Relaxed structures from a DFT study of Ta on Si's site in SiC (F-43m)

They can include metastable forms and reference structures, such as a clean host or a free molecule. Learned potentials proposed many of the starting structures, and made any amorphous part.

A periodic cell (C128Si127Ta, charge +1), relaxed in HSE06:
256
Lattice="-8.6976 8.6976 8.6976 8.6976 -8.6976 8.6976 8.6976 8.6976 -8.6976" pbc="T T T"
Si 6.56 8.707 -6.56
C 5.51 7.536 -5.51
Si 6.56 6.486 -4.34
Ta 4.348 8.698 -4.349
C 3.26 3.262 -3.261
C 11.959 3.261 -3.262
C 5.437 5.432 -3.26
C 9.786 5.435 -3.262
C 7.614 7.609 -3.26
C 3.259 11.964 -3.26
C 3.187 7.536 -3.187
C 5.51 9.859 -3.187
Si 2.171 4.34 -2.171
Si 6.528 4.34 -2.169
Si 10.874 4.349 -2.176
Si 8.706 6.518 -2.169
Si 2.168 13.056 -2.169
Si 4.358 6.486 -2.138
Si 2.137 8.707 -2.138
Si 6.56 8.688 -2.138
Si 4.339 10.909 -2.138
C 3.262 1.087 -1.088
C 11.958 1.088 -1.088
C 1.085 3.259 -1.086
C 5.435 3.26 -1.086
C 9.783 3.263 -1.09
C 3.257 5.42 -1.071
C 7.61 5.436 -1.087
C 1.07 7.607 -1.071
C 5.437 7.609 -1.083
C 3.259 9.787 -1.083
C 1.086 11.96 -1.087
Si 4.348 0 0
Si 2.176 2.173 0
Si 6.521 2.172 0
Si 10.868 2.178 -0.009
Si 0 4.35 -0.001
Si 4.35 4.338 0.011
Si 8.698 4.348 0
Si 2.171 6.52 0.009
Si 6.528 6.518 0.009
Si -0.012 8.7 0.011
Si 4.348 8.698 0.008
Si 2.168 10.878 0.009
Si -0.001 13.047 0
C 3.261 -1.086 1.088
C 7.608 -1.087 1.086
C 1.089 1.087 1.086
C 5.435 1.087 1.088
C 9.768 1.091 1.071
C 14.135 1.089 1.083
C -1.087 3.262 1.086
C 3.261 3.257 1.092
C 7.607 3.263 1.085
C 11.955 3.278 1.071
C 1.085 5.435 1.09
C 5.435 5.435 1.089
C 9.783 5.439 1.085
C -1.093 7.61 1.092
C 3.26 7.61 1.087
C 7.611 7.611 1.089
C 1.085 9.785 1.089
C 5.436 9.785 1.087
C -1.086 11.957 1.085
C 3.261 11.961 1.089
C 1.089 14.132 1.085
C -1.072 16.304 1.071
Si 10.834 -0.009 2.137
Si 13.055 2.212 2.137
Si 4.348 -2.171 2.177
Si 2.176 0.001 2.174
Si 6.52 0 2.174
Si 0.008 2.18 2.169
Si 4.349 2.172 2.177
Si 8.688 2.178 2.171
Si 2.176 4.349 2.175
Si 6.521 4.349 2.177
Si -2.17 4.358 2.169
Si 10.868 4.358 2.171
Si -0.001 6.526 2.175
Si 4.349 6.523 2.176
Si 8.697 6.525 2.176
Si -2.178 8.698 2.177
Si 2.173 8.698 2.176
Si 6.523 8.697 2.176
Si -0.001 10.871 2.176
Si 4.348 10.873 2.176
Si -2.172 13.038 2.171
Si 2.175 13.047 2.176
Si 0.008 15.218 2.171
C 11.884 1.162 3.187
C 3.261 -3.261 3.262
C 7.608 -3.263 3.262
C 1.087 -1.088 3.261
C 5.436 -1.086 3.263
C 9.78 -1.089 3.26
C -1.084 1.089 3.26
C 3.261 1.086 3.263
C 7.61 1.088 3.261
C -3.26 3.266 3.26
C 1.089 3.263 3.262
C 5.435 3.261 3.262
C 9.768 3.278 3.258
C -1.086 5.438 3.262
C 3.262 5.437 3.262
C 7.605 5.441 3.261
C -3.263 7.61 3.263
C 1.087 7.611 3.262
C 5.434 7.612 3.261
C -1.088 9.785 3.262
C 3.262 9.784 3.261
C -3.262 11.959 3.261
C 1.091 11.955 3.261
C -1.072 14.118 3.258
Si 4.348 -4.349 4.349
Si 2.176 -2.175 4.349
Si 6.52 -2.175 4.348
Si 10.835 -2.211 4.339
Si 0.007 0 4.349
Si 4.348 0 4.349
Si 8.689 0 4.349
Si -2.138 2.211 4.339
Si 2.176 2.175 4.348
Si 6.52 2.175 4.349
Si 4.348 4.349 4.349
Si -4.349 4.357 4.349
Si 0.01 4.36 4.347
Si -2.175 6.526 4.348
Si 2.177 6.526 4.348
Si 6.52 6.526 4.349
Si -4.349 8.698 4.349
Si -0.001 8.698 4.349
Si 4.348 8.698 4.349
Si -2.175 10.87 4.349
Si 2.177 10.869 4.349
Si 6.52 10.869 4.348
Si -4.349 13.039 4.349
Si 10.834 2.212 4.358
Si 8.686 4.36 4.35
Si 0.01 13.036 4.351
C 5.435 -3.261 5.435
C 9.768 -3.278 5.44
C 3.261 -1.086 5.435
C 7.61 -1.088 5.436
C 1.087 1.088 5.436
C 5.436 1.086 5.435
C 9.78 1.089 5.438
C -1.072 3.278 5.44
C 3.261 3.261 5.435
C 7.608 3.263 5.435
C -3.262 5.436 5.436
C 1.091 5.441 5.436
C 5.435 5.437 5.436
C 9.783 5.438 5.435
C -5.435 7.61 5.435
C -1.088 7.611 5.435
C 3.262 7.612 5.436
C 7.609 7.611 5.436
C -3.263 9.785 5.435
C 1.087 9.784 5.436
C 5.434 9.784 5.436
C -1.086 11.957 5.435
Si 6.521 -4.349 6.521
Si 4.349 -2.171 6.52
Si 8.688 -2.177 6.526
Si 2.176 0 6.523
Si 6.52 0.001 6.523
Si 0.008 2.178 6.526
Si 4.348 2.172 6.52
Si 8.688 2.18 6.528
Si 2.175 4.349 6.521
Si 6.52 4.349 6.522
Si -2.172 4.358 6.526
Si -4.35 6.526 6.523
Si -0.001 6.525 6.521
Si 4.348 6.523 6.521
Si 8.697 6.526 6.522
Si -6.521 8.698 6.52
Si -2.178 8.697 6.52
Si 2.173 8.697 6.521
Si 6.523 8.698 6.521
Si -4.349 10.87 6.523
Si -0.001 10.87 6.522
Si 4.349 10.873 6.521
C 5.435 -5.434 7.608
C 3.261 -3.257 7.605
C 7.607 -3.263 7.612
C 1.089 -1.087 7.612
C 5.435 -1.086 7.61
C -1.072 1.091 7.626
C 3.261 1.087 7.61
C 7.608 1.087 7.612
C -3.258 3.278 7.626
C 1.089 3.263 7.612
C 5.436 3.257 7.605
C -5.436 5.438 7.612
C -1.086 5.439 7.612
C 3.262 5.435 7.608
C 7.611 5.435 7.608
C -7.606 7.61 7.605
C -3.263 7.611 7.61
C 1.085 7.611 7.608
C 5.436 7.61 7.61
C -1.093 9.785 7.605
Si 6.528 -6.518 8.689
Si 4.35 -4.338 8.686
Si 2.176 -2.173 8.697
Si 6.521 -2.172 8.697
Si 0.01 -0.002 8.709
Si 4.348 0 8.697
Si -2.172 2.178 8.706
Si 2.175 2.172 8.697
Si 6.52 2.173 8.697
Si -0.001 4.348 8.697
Si 4.346 4.338 8.686
Si -4.351 4.36 8.709
Si -6.523 6.526 8.697
Si -2.177 6.525 8.697
Si 2.168 6.518 8.688
Si 6.526 6.52 8.689
Si -8.687 8.7 8.686
Si -0.012 8.696 8.686
Si 4.348 8.698 8.69
C 5.435 -3.26 9.783
C 3.262 -1.087 9.785
C 1.091 1.088 9.79
C 5.435 1.087 9.785
C -1.086 3.263 9.787
C 3.262 3.26 9.783
C -3.262 5.441 9.79
C 1.086 5.436 9.784
C 5.439 5.42 9.768
C 3.259 7.609 9.78
Si 4.339 6.486 10.835
Si 4.349 -2.172 10.872
Si 2.177 0 10.875
Si -0.001 2.172 10.873
Si 4.348 2.172 10.872
Si -2.177 4.349 10.873
Si 2.168 4.34 10.866
Si -0.01 6.518 10.866
C 3.26 -3.261 11.959
C 1.087 -1.087 11.96
C -1.088 1.087 11.959
C 3.262 1.088 11.96
C -3.263 3.261 11.959
C 1.085 3.26 11.96
C 3.259 5.432 11.957
Si 2.173 -2.172 13.047
Si -0.001 0 13.046
Si 2.173 2.172 13.046
Si -0.012 4.338 13.044
C 1.087 1.087 14.133
C -1.093 3.257 14.134
Si -0.001 2.173 15.218
C -1.086 1.087 16.306

A periodic cell (C128Si127Ta, charge +1), relaxed in DD-r2SCAN (15.3% exact exchange):
256
Lattice="-8.6887 8.6887 8.6887 8.6887 -8.6887 8.6887 8.6887 8.6887 -8.6887" pbc="T T T"
Si 6.552 8.698 -6.553
C 5.504 7.528 -5.504
Si 6.552 6.48 -4.335
Ta 4.343 8.689 -4.344
C 3.257 3.258 -3.257
C 11.946 3.258 -3.258
C 5.431 5.426 -3.256
C 9.776 5.429 -3.258
C 7.606 7.601 -3.256
C 3.255 11.951 -3.256
C 3.183 7.528 -3.183
C 5.503 9.849 -3.184
Si 4.344 2.17 -2.171
Si 13.032 2.172 -2.174
Si 2.168 4.335 -2.169
Si 6.521 4.335 -2.166
Si 10.862 4.344 -2.173
Si 8.696 6.511 -2.166
Si 2.166 13.042 -2.166
Si 4.352 6.48 -2.135
Si 2.134 8.698 -2.135
Si 6.552 8.68 -2.135
Si 4.334 10.897 -2.135
C 3.258 1.086 -1.086
C 11.945 1.087 -1.086
C 1.083 3.256 -1.084
C 5.429 3.256 -1.084
C 9.772 3.26 -1.088
C 3.253 5.414 -1.07
C 7.602 5.43 -1.085
C 1.069 7.599 -1.07
C 5.431 7.601 -1.082
C 3.255 9.777 -1.082
C 1.084 11.948 -1.085
Si 4.343 0 0
Si 2.173 2.171 0
Si 6.514 2.17 0
Si 10.857 2.175 -0.008
Si 0 4.345 0
Si 4.345 4.333 0.011
Si 8.688 4.344 0.001
Si 2.168 6.513 0.009
Si 6.521 6.511 0.009
Si -0.012 8.69 0.011
Si 4.343 8.689 0.008
Si 2.166 10.866 0.009
Si -0.002 13.034 0.001
C 3.257 -1.085 1.087
C 7.6 -1.086 1.085
C 1.087 1.086 1.085
C 5.429 1.085 1.087
C 9.758 1.09 1.071
C 14.12 1.088 1.083
C -1.086 3.259 1.086
C 3.257 3.253 1.091
C 7.599 3.26 1.085
C 11.942 3.274 1.07
C 1.083 5.429 1.089
C 5.429 5.429 1.088
C 9.772 5.433 1.085
C -1.092 7.602 1.091
C 3.257 7.602 1.087
C 7.603 7.603 1.088
C 1.084 9.774 1.088
C 5.43 9.775 1.087
C -1.086 11.944 1.085
C 3.258 11.948 1.088
C 1.088 14.118 1.085
C -1.071 16.288 1.071
Si 10.823 -0.009 2.136
Si 13.041 2.209 2.136
Si 4.343 -2.169 2.175
Si 2.173 0 2.172
Si 6.513 0 2.172
Si 0.008 2.178 2.167
Si 4.344 2.169 2.175
Si 8.679 2.175 2.169
Si 2.173 4.344 2.174
Si 6.514 4.344 2.175
Si -2.168 4.353 2.167
Si 10.857 4.353 2.169
Si -0.001 6.519 2.174
Si 4.344 6.516 2.175
Si 8.688 6.518 2.175
Si -2.176 8.689 2.175
Si 2.171 8.689 2.175
Si 6.516 8.688 2.175
Si -0.001 10.86 2.175
Si 4.343 10.861 2.175
Si -2.17 13.024 2.169
Si 2.172 13.033 2.175
Si 0.008 15.202 2.169
C 11.872 1.16 3.184
C 3.257 -3.258 3.259
C 7.6 -3.26 3.259
C 1.085 -1.087 3.258
C 5.43 -1.085 3.26
C 9.77 -1.088 3.257
C -1.083 1.088 3.257
C 3.257 1.085 3.26
C 7.601 1.087 3.258
C -3.257 3.262 3.257
C 1.087 3.26 3.259
C 5.429 3.258 3.259
C 9.758 3.274 3.255
C -1.086 5.432 3.259
C 3.258 5.431 3.259
C 7.597 5.435 3.259
C -3.26 7.602 3.26
C 1.086 7.603 3.259
C 5.428 7.604 3.258
C -1.088 9.775 3.259
C 3.258 9.774 3.258
C 7.601 9.774 3.259
C -3.259 11.947 3.258
C 1.09 11.942 3.259
C 5.429 11.946 3.259
C -1.071 14.103 3.255
Si 4.343 -4.344 4.345
Si 2.173 -2.172 4.345
Si 6.513 -2.172 4.344
Si 10.823 -2.209 4.336
Si 0.007 0 4.345
Si 4.343 0 4.345
Si 8.68 0 4.345
Si -2.137 2.209 4.336
Si 2.173 2.173 4.344
Si 6.513 2.172 4.345
Si 4.343 4.344 4.345
Si -4.345 4.352 4.345
Si 0.01 4.355 4.343
Si 8.677 4.355 4.347
Si -2.173 6.519 4.344
Si 2.174 6.519 4.344
Si 6.513 6.519 4.345
Si -4.345 8.689 4.345
Si -0.001 8.689 4.345
Si 4.343 8.689 4.345
Si -2.173 10.859 4.345
Si 2.174 10.858 4.345
Si 6.513 10.858 4.344
Si -4.345 13.025 4.345
Si 0.01 13.022 4.347
Si 10.823 2.209 4.354
C 5.429 -3.258 5.43
C 9.758 -3.274 5.434
C 3.257 -1.085 5.43
C 7.601 -1.087 5.431
C 1.085 1.087 5.431
C 5.43 1.085 5.43
C 9.77 1.088 5.433
C -1.071 3.274 5.434
C 3.257 3.258 5.43
C 7.6 3.26 5.43
C -3.259 5.431 5.431
C 1.09 5.435 5.431
C 5.429 5.431 5.431
C 9.772 5.432 5.43
C -5.43 7.602 5.43
C -1.088 7.603 5.43
C 3.258 7.604 5.431
C 7.601 7.603 5.431
C -3.26 9.775 5.43
C 1.086 9.774 5.431
C 5.428 9.774 5.431
C -1.086 11.945 5.43
Si 6.514 -4.344 6.515
Si 4.344 -2.169 6.514
Si 8.679 -2.175 6.52
Si 2.173 0 6.517
Si 6.513 0 6.517
Si 0.008 2.175 6.52
Si 4.343 2.169 6.514
Si 8.679 2.178 6.522
Si 2.172 4.344 6.515
Si 6.513 4.344 6.516
Si -2.17 4.353 6.52
Si -4.346 6.519 6.517
Si -0.001 6.518 6.515
Si 4.343 6.516 6.515
Si 8.688 6.519 6.516
Si -6.515 8.689 6.514
Si -2.176 8.688 6.514
Si 2.171 8.688 6.515
Si 6.516 8.689 6.515
Si -0.001 10.858 6.516
C 5.429 -5.429 7.601
C 3.257 -3.253 7.598
C 7.599 -3.26 7.605
C 1.087 -1.086 7.604
C 5.429 -1.085 7.603
C -1.071 1.09 7.619
C 3.257 1.085 7.603
C 7.6 1.086 7.604
C -3.256 3.274 7.619
C 1.088 3.26 7.605
C 5.429 3.253 7.598
C -5.431 5.432 7.604
C -1.086 5.433 7.605
C 3.258 5.429 7.601
C 7.603 5.429 7.6
C -7.599 7.602 7.598
C -3.26 7.603 7.603
C 1.084 7.603 7.601
C 5.43 7.602 7.603
C -1.092 9.775 7.598
Si 6.521 -6.511 8.68
Si 4.345 -4.333 8.678
Si 2.173 -2.171 8.689
Si 6.514 -2.17 8.689
Si 0.01 -0.002 8.7
Si 4.343 0 8.689
Si -2.17 2.175 8.698
Si 2.172 2.17 8.689
Si 6.513 2.171 8.689
Si -0.002 4.344 8.688
Si 4.341 4.333 8.678
Si -4.347 4.355 8.7
Si -6.516 6.519 8.689
Si -2.176 6.518 8.689
Si 2.166 6.511 8.68
Si 6.519 6.513 8.68
Si -8.679 8.691 8.678
Si -0.012 8.687 8.678
Si 4.343 8.689 8.681
C 5.429 -3.256 9.774
C 3.258 -1.086 9.776
C 1.09 1.086 9.78
C 5.429 1.086 9.776
C -1.086 3.26 9.778
C 3.258 3.256 9.774
C -3.259 5.435 9.78
C 1.084 5.43 9.775
C 5.433 5.414 9.759
C 3.255 7.601 9.771
Si 4.334 6.48 10.825
Si 4.344 -2.17 10.861
Si 2.174 0 10.864
Si -0.001 2.17 10.862
Si 4.343 2.17 10.861
Si -2.176 4.344 10.862
Si 2.166 4.335 10.856
Si -0.01 6.511 10.856
C 3.257 -3.258 11.947
C 1.086 -1.086 11.948
C 3.258 1.086 11.948
C 1.084 3.256 11.948
C 3.255 5.426 11.946
Si 2.171 -2.17 13.034
Si -0.001 0 13.033
Si 2.171 2.17 13.033
Si -0.012 4.333 13.032
C 1.086 1.086 14.119
C -1.092 3.253 14.12
Si -0.001 2.171 15.203
C -1.086 1.086 16.29

A periodic cell (C128Si127Ta, charge +1), relaxed in r2SCAN:
256
Lattice="-8.7134 8.7134 8.7134 8.7134 -8.7134 8.7134 8.7134 8.7134 -8.7134" pbc="T T T"
Si 6.571 8.723 -6.571
C 5.52 7.549 -5.52
Ta 4.356 8.713 -4.357
Si 6.571 6.499 -4.347
C 3.267 3.267 -3.267
C 11.981 3.267 -3.267
C 5.447 5.442 -3.265
C 9.804 5.444 -3.268
C 7.628 7.622 -3.265
C 3.265 11.985 -3.265
C 3.192 7.549 -3.193
C 5.52 9.877 -3.193
Si 4.357 2.176 -2.178
Si 13.07 2.179 -2.18
Si 2.175 4.348 -2.175
Si 6.54 4.348 -2.173
Si 10.894 4.357 -2.179
Si 8.722 6.53 -2.173
Si 2.172 13.079 -2.173
Si 4.366 6.499 -2.142
Si 2.142 8.723 -2.142
Si 6.571 8.704 -2.142
Si 4.347 10.928 -2.142
C 3.268 1.089 -1.089
C 11.98 1.09 -1.089
C 1.087 3.265 -1.087
C 5.445 3.266 -1.088
C 9.801 3.269 -1.091
C 3.264 5.43 -1.073
C 7.625 5.445 -1.088
C 1.073 7.621 -1.073
C 5.447 7.622 -1.085
C 3.265 9.804 -1.085
C 1.088 11.982 -1.088
Si 4.356 0 0
Si 2.18 2.177 0
Si 6.533 2.176 0
Si 10.888 2.181 -0.009
Si 4.358 4.346 0.011
Si 0 4.357 -0.001
Si 8.714 4.356 0.001
Si 2.175 6.532 0.009
Si 6.54 6.529 0.009
Si -0.011 8.716 0.011
Si 4.356 8.713 0.008
Si 2.172 10.897 0.009
Si -0.001 13.071 0.001
C 3.267 -1.089 1.09
C 7.622 -1.089 1.088
C 1.091 1.089 1.088
C 5.445 1.089 1.09
C 9.786 1.093 1.074
C 14.161 1.091 1.085
C -1.089 3.268 1.089
C 3.267 3.263 1.094
C 7.621 3.269 1.088
C 11.977 3.283 1.074
C 1.087 5.444 1.092
C 5.445 5.444 1.091
C 9.801 5.448 1.088
C -1.094 7.624 1.094
C 3.267 7.624 1.09
C 7.625 7.624 1.091
C 1.087 9.802 1.091
C 5.446 9.803 1.09
C -1.088 11.978 1.088
C 3.267 11.982 1.091
C 1.091 14.158 1.088
C -1.074 16.334 1.074
Si 10.855 -0.009 2.143
Si 13.079 2.214 2.143
Si 4.356 -2.176 2.181
Si 2.18 0 2.178
Si 6.532 0 2.178
Si 0.008 2.184 2.173
Si 4.357 2.176 2.181
Si 8.704 2.181 2.176
Si -2.173 4.366 2.173
Si 2.18 4.357 2.18
Si 6.533 4.357 2.181
Si 10.888 4.366 2.176
Si 0 6.537 2.18
Si 4.357 6.535 2.181
Si 8.713 6.536 2.181
Si -2.182 8.714 2.181
Si 2.178 8.714 2.181
Si 6.535 8.713 2.181
Si -0.001 10.891 2.181
Si 4.356 10.892 2.181
Si -2.176 13.061 2.176
Si 2.179 13.07 2.181
Si 0.008 15.245 2.176
C 11.906 1.164 3.193
C 3.267 -3.267 3.268
C 7.622 -3.269 3.268
C 1.089 -1.09 3.267
C 5.446 -1.088 3.269
C 9.798 -1.091 3.266
C -1.085 1.091 3.266
C 3.267 1.088 3.269
C 7.623 1.09 3.267
C -3.266 3.272 3.266
C 1.091 3.269 3.268
C 5.445 3.267 3.268
C 9.786 3.283 3.264
C -1.088 5.448 3.268
C 3.268 5.446 3.268
C 7.619 5.45 3.268
C -3.269 7.624 3.269
C 1.089 7.625 3.268
C 5.444 7.625 3.268
C -1.09 9.802 3.268
C 3.268 9.801 3.268
C -3.268 11.981 3.267
C 1.093 11.976 3.268
C -1.074 14.143 3.264
Si 10.855 -2.214 4.348
Si -2.143 2.214 4.348
Si 4.356 -4.357 4.357
Si 2.18 -2.179 4.357
Si 6.532 -2.179 4.356
Si 0.008 0 4.357
Si 4.356 0 4.357
Si 8.705 0 4.357
Si 2.18 2.179 4.356
Si 6.532 2.179 4.357
Si 10.855 2.214 4.366
Si -4.357 4.365 4.357
Si 0.01 4.368 4.355
Si 4.356 4.357 4.357
Si 8.702 4.368 4.359
Si -2.179 6.537 4.356
Si 2.181 6.538 4.356
Si 6.532 6.538 4.357
Si -4.357 8.713 4.357
Si -0.001 8.713 4.357
Si 4.356 8.713 4.357
Si -2.179 10.89 4.357
Si 2.181 10.889 4.357
Si 6.532 10.889 4.356
Si -4.357 13.062 4.357
Si 0.01 13.059 4.359
C 5.445 -3.267 5.445
C 9.786 -3.283 5.45
C 3.267 -1.088 5.445
C 7.623 -1.09 5.447
C 1.089 1.09 5.447
C 5.446 1.088 5.445
C 9.798 1.091 5.448
C -1.074 3.283 5.45
C 3.267 3.267 5.445
C 7.622 3.269 5.446
C -3.268 5.446 5.447
C 5.445 5.446 5.446
C 9.801 5.448 5.446
C 1.093 5.451 5.446
C -5.445 7.624 5.445
C -1.09 7.624 5.445
C 3.268 7.625 5.446
C 7.623 7.625 5.446
C -3.269 9.803 5.445
C 1.089 9.802 5.446
C 5.444 9.801 5.446
C -1.088 11.979 5.446
Si 6.533 -4.357 6.533
Si 4.357 -2.176 6.533
Si 8.704 -2.181 6.538
Si 2.18 0 6.536
Si 6.532 0 6.536
Si 0.008 2.181 6.538
Si 4.356 2.176 6.533
Si 8.704 2.184 6.541
Si -2.176 4.366 6.538
Si 2.179 4.357 6.533
Si 6.532 4.357 6.534
Si -4.358 6.537 6.536
Si -0.001 6.536 6.533
Si 4.356 6.535 6.533
Si 8.713 6.537 6.534
Si -6.533 8.714 6.533
Si -2.182 8.713 6.533
Si 2.178 8.713 6.533
Si 6.535 8.714 6.533
Si 0 10.889 6.534
C 5.445 -5.444 7.622
C 3.267 -3.263 7.62
C 7.621 -3.269 7.626
C 1.091 -1.089 7.626
C 5.445 -1.089 7.624
C -1.074 1.093 7.64
C 3.267 1.089 7.624
C 7.622 1.089 7.626
C -3.265 3.283 7.64
C 1.091 3.269 7.626
C 5.445 3.263 7.62
C -5.446 5.448 7.626
C -1.088 5.448 7.626
C 3.267 5.444 7.622
C 7.625 5.444 7.622
C -7.62 7.624 7.62
C -3.269 7.624 7.624
C 1.087 7.625 7.622
C 5.446 7.624 7.624
C -1.094 9.803 7.62
Si 6.54 -6.53 8.705
Si 4.358 -4.346 8.703
Si 2.18 -2.177 8.714
Si 6.533 -2.176 8.714
Si 0.01 -0.002 8.724
Si 4.356 0 8.714
Si -2.176 2.181 8.722
Si 2.179 2.176 8.714
Si 6.532 2.177 8.714
Si 4.354 4.346 8.703
Si -4.359 4.367 8.724
Si -0.001 4.356 8.713
Si -6.534 6.537 8.714
Si -2.181 6.536 8.714
Si 2.172 6.53 8.705
Si 6.538 6.532 8.705
Si -8.703 8.716 8.703
Si -0.011 8.711 8.703
Si 4.356 8.713 8.706
C 5.445 -3.266 9.801
C 3.268 -1.089 9.803
C 1.093 1.089 9.807
C 5.445 1.089 9.803
C -1.088 3.269 9.805
C 3.267 3.266 9.801
C 1.088 5.445 9.802
C 5.449 5.43 9.787
C -3.268 5.45 9.807
C 3.265 7.622 9.799
Si 4.357 -2.176 10.892
Si 2.181 0 10.895
Si -0.001 2.176 10.893
Si 4.356 2.176 10.892
Si 2.172 4.348 10.886
Si -2.181 4.357 10.893
Si -0.009 6.529 10.886
Si 4.347 6.499 10.856
C 3.267 -3.267 11.981
C 1.089 -1.089 11.982
C -1.09 1.089 11.981
C 3.268 1.089 11.982
C -3.269 3.267 11.981
C 1.087 3.266 11.981
C 3.265 5.442 11.979
Si 2.178 -2.176 13.071
Si -0.001 0 13.07
Si 2.177 2.176 13.07
Si -0.011 4.346 13.068
C 1.089 1.089 14.159
C -1.094 3.263 14.16
Si 0 2.177 15.246
C -1.088 1.089 16.336
